Relaxed structures from a DFT study of the reaction I* + H* → HI(g) (recombinative desorption) at the two atoms of one dimer (Si-I and Ge-H) on otherwise clean Si(001)-2×1

They can include metastable forms and reference structures, such as a clean host or a free molecule. Learned potentials proposed many of the starting structures, and made any amorphous part.

A slab (GeH33ISi111), relaxed in r2SCAN+rVV10 with the first 64 atoms held:
146
Lattice="15.3748 0 0 0 15.3748 0 0 0 25" pbc="T T F"
H 1.922 0.789 6
H 5.766 0.789 6
H 9.609 0.789 6
H 13.453 0.789 6
H 1.922 3.055 6
H 5.766 3.055 6
H 9.609 3.055 6
H 13.453 3.055 6
H 1.922 4.633 6
H 5.766 4.633 6
H 9.609 4.633 6
H 13.453 4.633 6
H 1.922 6.899 6
H 5.766 6.899 6
H 9.609 6.899 6
H 13.453 6.899 6
H 1.922 8.476 6
H 5.766 8.476 6
H 9.609 8.476 6
H 13.453 8.476 6
H 1.922 10.742 6
H 5.766 10.742 6
H 9.609 10.742 6
H 13.453 10.742 6
H 1.922 12.32 6
H 5.766 12.32 6
H 9.609 12.32 6
H 13.453 12.32 6
H 1.922 14.586 6
H 5.766 14.586 6
H 9.609 14.586 6
H 13.453 14.586 6
Si 1.922 1.922 6.968
Si 5.766 1.922 6.968
Si 9.609 1.922 6.968
Si 13.453 1.922 6.968
Si 1.922 5.766 6.968
Si 5.766 5.766 6.968
Si 9.609 5.766 6.968
Si 13.453 5.766 6.968
Si 1.922 9.609 6.968
Si 5.766 9.609 6.968
Si 9.609 9.609 6.968
Si 13.453 9.609 6.968
Si 1.922 13.453 6.968
Si 5.766 13.453 6.968
Si 9.609 13.453 6.968
Si 13.453 13.453 6.968
Si 0 1.922 8.327
Si 3.844 1.922 8.327
Si 7.687 1.922 8.327
Si 11.531 1.922 8.327
Si 0 5.766 8.327
Si 3.844 5.766 8.327
Si 7.687 5.766 8.327
Si 11.531 5.766 8.327
Si 0 9.609 8.327
Si 3.844 9.609 8.327
Si 7.687 9.609 8.327
Si 11.531 9.609 8.327
Si 0 13.453 8.327
Si 3.844 13.453 8.327
Si 7.687 13.453 8.327
Si 11.531 13.453 8.327
Si 3.861 0 9.689
Si 7.622 0 9.683
Si 11.543 0 9.687
Si 15.311 0 9.68
Si 3.903 3.841 9.679
Si 7.671 3.842 9.686
Si 11.589 3.844 9.686
Si 15.356 3.844 9.685
Si 3.859 7.687 9.685
Si 7.631 7.687 9.68
Si 11.561 7.687 9.677
Si 15.313 7.687 9.683
Si 3.903 11.534 9.679
Si 7.671 11.533 9.687
Si 11.589 11.53 9.687
Si 15.356 11.531 9.685
Si 1.889 0 10.94
Si 9.573 0 10.945
Si 1.951 3.844 10.94
Si 1.892 7.687 10.944
Si 9.594 7.687 10.925
Si 1.951 11.531 10.94
Si 9.634 3.847 10.954
Si 9.634 11.528 10.954
Si 5.739 0 11.149
Si 13.425 0 11.138
Si 5.789 3.833 11.134
Si 13.48 3.846 11.141
Si 5.742 7.687 11.134
Si 13.43 7.687 11.146
Si 5.788 11.542 11.134
Si 13.48 11.528 11.141
Si 1.921 1.922 12.267
Si 9.609 1.92 12.279
Si 1.924 5.764 12.27
Si 9.65 5.779 12.257
Si 1.924 9.611 12.27
Si 9.65 9.595 12.257
Si 1.921 13.453 12.268
Si 9.609 13.455 12.279
Si 13.457 1.921 12.545
Si 5.748 5.757 12.53
Si 5.748 9.617 12.531
Si 13.457 13.453 12.545
Si 5.767 1.921 12.562
Si 13.45 5.763 12.554
Si 13.45 9.612 12.555
Si 5.767 13.454 12.561
Si 7.795 5.788 13.738
Si 7.794 9.585 13.738
Si 0.105 1.815 13.803
Si 7.797 1.803 13.825
Si 3.732 2.028 13.806
Si 11.434 2.019 13.803
Si 3.737 5.654 13.808
Si 11.417 5.689 13.798
Si 0.106 5.871 13.801
Si 0.106 9.502 13.802
Si 3.736 9.722 13.808
Si 11.417 9.685 13.798
Si 3.733 13.348 13.807
Si 11.435 13.356 13.804
Si 0.105 13.558 13.803
Si 7.796 13.57 13.825
Si 2.839 0.001 14.538
Si 10.552 0 14.547
Si 0.99 3.844 14.539
Si 8.735 3.807 14.542
Si 2.861 7.688 14.541
Si 0.99 11.529 14.539
Si 8.733 11.566 14.542
Si 8.44 7.687 14.969
Ge 10.887 7.687 15.019
Si 10.948 3.85 15.235
Si 10.947 11.525 15.234
Si 0.615 -0.001 15.265
Si 8.329 -0.001 15.284
Si 3.214 3.841 15.268
Si 0.635 7.686 15.257
Si 3.215 11.535 15.269
H 11.354 7.688 16.48
I 7.338 7.685 17.187

A slab (GeH33ISi111), relaxed in r2SCAN+rVV10 with the first 64 atoms held:
146
Lattice="15.3748 0 0 0 15.3748 0 0 0 27.5" pbc="T T F"
H 1.922 0.789 6
H 5.766 0.789 6
H 9.609 0.789 6
H 13.453 0.789 6
H 1.922 3.055 6
H 5.766 3.055 6
H 9.609 3.055 6
H 13.453 3.055 6
H 1.922 4.633 6
H 5.766 4.633 6
H 9.609 4.633 6
H 13.453 4.633 6
H 1.922 6.899 6
H 5.766 6.899 6
H 9.609 6.899 6
H 13.453 6.899 6
H 1.922 8.476 6
H 5.766 8.476 6
H 9.609 8.476 6
H 13.453 8.476 6
H 1.922 10.742 6
H 5.766 10.742 6
H 9.609 10.742 6
H 13.453 10.742 6
H 1.922 12.32 6
H 5.766 12.32 6
H 9.609 12.32 6
H 13.453 12.32 6
H 1.922 14.586 6
H 5.766 14.586 6
H 9.609 14.586 6
H 13.453 14.586 6
Si 1.922 1.922 6.968
Si 5.766 1.922 6.968
Si 9.609 1.922 6.968
Si 13.453 1.922 6.968
Si 1.922 5.766 6.968
Si 5.766 5.766 6.968
Si 9.609 5.766 6.968
Si 13.453 5.766 6.968
Si 1.922 9.609 6.968
Si 5.766 9.609 6.968
Si 9.609 9.609 6.968
Si 13.453 9.609 6.968
Si 1.922 13.453 6.968
Si 5.766 13.453 6.968
Si 9.609 13.453 6.968
Si 13.453 13.453 6.968
Si 0 1.922 8.327
Si 3.844 1.922 8.327
Si 7.687 1.922 8.327
Si 11.531 1.922 8.327
Si 0 5.766 8.327
Si 3.844 5.766 8.327
Si 7.687 5.766 8.327
Si 11.531 5.766 8.327
Si 0 9.609 8.327
Si 3.844 9.609 8.327
Si 7.687 9.609 8.327
Si 11.531 9.609 8.327
Si 0 13.453 8.327
Si 3.844 13.453 8.327
Si 7.687 13.453 8.327
Si 11.531 13.453 8.327
Si 3.861 0 9.688
Si 7.622 0 9.683
Si 11.544 0 9.687
Si 15.311 0 9.681
Si 3.903 3.841 9.678
Si 7.672 3.842 9.686
Si 11.589 3.844 9.687
Si 15.356 3.843 9.685
Si 3.859 7.687 9.685
Si 7.631 7.687 9.68
Si 11.561 7.687 9.678
Si 15.312 7.687 9.683
Si 3.903 11.533 9.678
Si 7.672 11.532 9.686
Si 11.589 11.531 9.687
Si 15.356 11.531 9.685
Si 1.889 0 10.941
Si 9.573 0 10.944
Si 1.952 3.844 10.94
Si 1.892 7.687 10.943
Si 9.594 7.687 10.925
Si 1.952 11.531 10.939
Si 9.634 3.847 10.954
Si 9.634 11.528 10.955
Si 5.739 0 11.147
Si 13.425 0 11.14
Si 5.789 3.833 11.132
Si 13.48 3.846 11.143
Si 5.742 7.687 11.133
Si 13.43 7.687 11.147
Si 5.788 11.542 11.132
Si 13.48 11.529 11.143
Si 1.921 1.923 12.267
Si 9.609 1.919 12.278
Si 1.924 5.764 12.27
Si 9.65 5.779 12.258
Si 1.924 9.611 12.269
Si 9.65 9.595 12.257
Si 1.922 13.452 12.267
Si 9.609 13.456 12.279
Si 13.457 1.92 12.548
Si 5.748 5.757 12.528
Si 5.747 9.617 12.528
Si 13.457 13.454 12.548
Si 5.767 1.922 12.559
Si 13.45 5.763 12.556
Si 13.45 9.612 12.557
Si 5.767 13.453 12.558
Si 7.792 5.789 13.737
Si 7.792 9.585 13.737
Si 0.108 1.815 13.804
Si 7.794 1.802 13.822
Si 3.735 2.03 13.805
Si 11.432 2.017 13.806
Si 3.737 5.654 13.807
Si 11.416 5.69 13.8
Si 0.107 5.871 13.802
Si 0.108 9.502 13.802
Si 3.737 9.722 13.807
Si 11.415 9.685 13.799
Si 3.735 13.346 13.806
Si 11.432 13.358 13.807
Si 0.108 13.558 13.804
Si 7.793 13.572 13.822
Si 2.844 0.001 14.534
Si 10.544 0 14.549
Si 0.993 3.844 14.539
Si 8.73 3.807 14.54
Si 2.863 7.688 14.54
Si 0.994 11.529 14.539
Si 8.728 11.567 14.54
Si 8.438 7.687 14.969
Ge 10.884 7.687 15.021
Si 10.942 3.85 15.234
Si 10.94 11.525 15.234
Si 0.623 -0.001 15.263
Si 8.32 0 15.285
Si 3.218 3.842 15.269
Si 0.637 7.687 15.257
Si 3.219 11.534 15.27
H 11.349 7.688 16.482
I 7.335 7.687 17.186

A slab (GeH32Si111), relaxed in r2SCAN+rVV10 with the first 64 atoms held:
144
Lattice="15.3748 0 0 0 15.3748 0 0 0 27.5" pbc="T T F"
H 1.922 0.789 6
H 5.766 0.789 6
H 9.609 0.789 6
H 13.453 0.789 6
H 1.922 3.055 6
H 5.766 3.055 6
H 9.609 3.055 6
H 13.453 3.055 6
H 1.922 4.633 6
H 5.766 4.633 6
H 9.609 4.633 6
H 13.453 4.633 6
H 1.922 6.899 6
H 5.766 6.899 6
H 9.609 6.899 6
H 13.453 6.899 6
H 1.922 8.476 6
H 5.766 8.476 6
H 9.609 8.476 6
H 13.453 8.476 6
H 1.922 10.742 6
H 5.766 10.742 6
H 9.609 10.742 6
H 13.453 10.742 6
H 1.922 12.32 6
H 5.766 12.32 6
H 9.609 12.32 6
H 13.453 12.32 6
H 1.922 14.586 6
H 5.766 14.586 6
H 9.609 14.586 6
H 13.453 14.586 6
Si 1.922 1.922 6.968
Si 5.766 1.922 6.968
Si 9.609 1.922 6.968
Si 13.453 1.922 6.968
Si 1.922 5.766 6.968
Si 5.766 5.766 6.968
Si 9.609 5.766 6.968
Si 13.453 5.766 6.968
Si 1.922 9.609 6.968
Si 5.766 9.609 6.968
Si 9.609 9.609 6.968
Si 13.453 9.609 6.968
Si 1.922 13.453 6.968
Si 5.766 13.453 6.968
Si 9.609 13.453 6.968
Si 13.453 13.453 6.968
Si 0 1.922 8.327
Si 3.844 1.922 8.327
Si 7.687 1.922 8.327
Si 11.531 1.922 8.327
Si 0 5.766 8.327
Si 3.844 5.766 8.327
Si 7.687 5.766 8.327
Si 11.531 5.766 8.327
Si 0 9.609 8.327
Si 3.844 9.609 8.327
Si 7.687 9.609 8.327
Si 11.531 9.609 8.327
Si 0 13.453 8.327
Si 3.844 13.453 8.327
Si 7.687 13.453 8.327
Si 11.531 13.453 8.327
Si 3.863 0 9.689
Si 7.624 0 9.682
Si 11.545 0 9.686
Si 15.312 0 9.68
Si 3.902 3.842 9.679
Si 7.67 3.841 9.683
Si 11.587 3.846 9.687
Si 15.351 3.844 9.686
Si 3.859 7.687 9.685
Si 7.639 7.687 9.682
Si 11.562 7.687 9.68
Si 15.312 7.687 9.682
Si 3.902 11.533 9.679
Si 7.67 11.533 9.683
Si 11.587 11.529 9.688
Si 15.351 11.53 9.686
Si 1.89 0 10.94
Si 9.575 0 10.944
Si 1.949 3.843 10.937
Si 1.891 7.687 10.942
Si 9.598 7.687 10.937
Si 1.949 11.532 10.937
Si 9.628 3.843 10.952
Si 9.628 11.532 10.952
Si 5.743 0 11.148
Si 13.427 0 11.138
Si 5.79 3.832 11.132
Si 13.475 3.852 11.148
Si 5.748 7.687 11.129
Si 13.434 7.687 11.147
Si 5.79 11.542 11.132
Si 13.475 11.523 11.148
Si 1.924 1.923 12.265
Si 9.612 1.917 12.278
Si 1.922 5.763 12.266
Si 9.678 5.772 12.27
Si 1.922 9.612 12.266
Si 9.677 9.602 12.27
Si 1.923 13.452 12.266
Si 9.612 13.458 12.279
Si 13.458 1.921 12.544
Si 5.748 5.76 12.525
Si 5.747 9.613 12.525
Si 13.458 13.453 12.544
Si 5.771 1.922 12.561
Si 13.437 5.769 12.564
Si 13.437 9.605 12.565
Si 5.771 13.452 12.56
Si 0.109 1.816 13.8
Si 7.8 1.804 13.823
Si 3.737 2.03 13.804
Si 11.437 2.022 13.803
Si 3.737 5.652 13.802
Si 7.781 5.767 13.767
Si 11.419 5.764 13.836
Si 0.103 5.871 13.798
Si 0.103 9.502 13.799
Si 7.78 9.607 13.766
Si 11.419 9.612 13.836
Si 3.736 9.723 13.802
Si 3.737 13.347 13.804
Si 11.437 13.354 13.804
Si 0.108 13.556 13.801
Si 7.799 13.57 13.823
Si 2.847 0 14.535
Si 10.556 0 14.544
Si 0.993 3.846 14.536
Si 8.769 3.8 14.532
Si 2.864 7.687 14.531
Si 8.853 7.687 14.55
Si 0.991 11.527 14.538
Si 8.767 11.574 14.532
Si 10.971 3.869 15.222
Si 0.642 7.686 15.248
Si 10.97 11.507 15.221
Si 0.624 -0.001 15.257
Si 8.332 0 15.28
Si 3.218 3.841 15.267
Ge 11.096 7.688 15.348
Si 3.217 11.534 15.266

A slab (GeH32Si111), relaxed in r2SCAN+rVV10 with the first 64 atoms held:
144
Lattice="15.3748 0 0 0 15.3748 0 0 0 27.5" pbc="T T F"
H 1.922 0.789 6
H 5.766 0.789 6
H 9.609 0.789 6
H 13.453 0.789 6
H 1.922 3.055 6
H 5.766 3.055 6
H 9.609 3.055 6
H 13.453 3.055 6
H 1.922 4.633 6
H 5.766 4.633 6
H 9.609 4.633 6
H 13.453 4.633 6
H 1.922 6.899 6
H 5.766 6.899 6
H 9.609 6.899 6
H 13.453 6.899 6
H 1.922 8.476 6
H 5.766 8.476 6
H 9.609 8.476 6
H 13.453 8.476 6
H 1.922 10.742 6
H 5.766 10.742 6
H 9.609 10.742 6
H 13.453 10.742 6
H 1.922 12.32 6
H 5.766 12.32 6
H 9.609 12.32 6
H 13.453 12.32 6
H 1.922 14.586 6
H 5.766 14.586 6
H 9.609 14.586 6
H 13.453 14.586 6
Si 1.922 1.922 6.968
Si 5.766 1.922 6.968
Si 9.609 1.922 6.968
Si 13.453 1.922 6.968
Si 1.922 5.766 6.968
Si 5.766 5.766 6.968
Si 9.609 5.766 6.968
Si 13.453 5.766 6.968
Si 1.922 9.609 6.968
Si 5.766 9.609 6.968
Si 9.609 9.609 6.968
Si 13.453 9.609 6.968
Si 1.922 13.453 6.968
Si 5.766 13.453 6.968
Si 9.609 13.453 6.968
Si 13.453 13.453 6.968
Si 0 1.922 8.327
Si 3.844 1.922 8.327
Si 7.687 1.922 8.327
Si 11.531 1.922 8.327
Si 0 5.766 8.327
Si 3.844 5.766 8.327
Si 7.687 5.766 8.327
Si 11.531 5.766 8.327
Si 0 9.609 8.327
Si 3.844 9.609 8.327
Si 7.687 9.609 8.327
Si 11.531 9.609 8.327
Si 0 13.453 8.327
Si 3.844 13.453 8.327
Si 7.687 13.453 8.327
Si 11.531 13.453 8.327
Si 3.859 0 9.685
Si 7.622 0 9.681
Si 11.547 0 9.685
Si 15.31 0 9.681
Si 3.909 3.844 9.681
Si 7.671 3.844 9.685
Si 11.595 3.844 9.683
Si 15.36 3.843 9.684
Si 3.86 7.687 9.685
Si 7.624 7.687 9.684
Si 11.546 7.687 9.686
Si 15.309 7.687 9.683
Si 3.909 11.532 9.681
Si 7.672 11.531 9.686
Si 11.595 11.53 9.683
Si 15.36 11.532 9.684
Si 1.889 0.002 10.94
Si 1.955 3.846 10.939
Si 9.64 3.845 10.943
Si 1.889 7.689 10.94
Si 9.578 7.685 10.944
Si 1.955 11.533 10.939
Si 9.64 11.528 10.943
Si 9.577 15.373 10.938
Si 5.736 0 11.141
Si 13.425 -0.001 11.14
Si 5.793 3.843 11.14
Si 13.484 3.842 11.139
Si 5.737 7.687 11.143
Si 13.422 7.687 11.145
Si 5.794 11.532 11.14
Si 13.484 11.533 11.139
Si 1.922 1.924 12.266
Si 9.608 1.919 12.264
Si 1.922 5.767 12.268
Si 9.606 5.765 12.276
Si 1.923 9.611 12.266
Si 9.607 9.607 12.273
Si 1.922 13.455 12.268
Si 9.608 13.453 12.267
Si 5.765 1.922 12.549
Si 13.455 1.92 12.549
Si 5.765 5.764 12.549
Si 13.456 5.761 12.55
Si 5.765 9.612 12.549
Si 13.456 9.613 12.549
Si 5.765 13.453 12.55
Si 13.455 13.453 12.549
Si 0.107 1.813 13.803
Si 7.794 1.817 13.799
Si 3.737 2.029 13.801
Si 11.425 2.022 13.797
Si 11.429 5.625 13.795
Si 3.738 5.657 13.803
Si 0.107 5.87 13.803
Si 7.786 5.88 13.813
Si 0.108 9.502 13.802
Si 7.788 9.499 13.808
Si 3.737 9.716 13.801
Si 11.428 9.748 13.793
Si 3.739 13.344 13.804
Si 11.427 13.351 13.8
Si 0.107 13.56 13.803
Si 7.793 13.561 13.803
Si 10.535 -0.001 14.53
Si 0.993 3.841 14.537
Si 8.677 3.849 14.533
Si 2.853 7.686 14.535
Si 0.994 11.531 14.536
Si 8.678 11.531 14.532
Si 2.852 15.373 14.534
Ge 10.56 7.686 14.619
Si 0.629 -0.001 15.263
Si 8.314 0.003 15.262
Si 3.218 3.842 15.263
Si 10.901 3.828 15.258
Si 0.628 7.687 15.26
Si 8.25 7.69 15.3
Si 3.217 11.529 15.264
Si 10.902 11.544 15.259
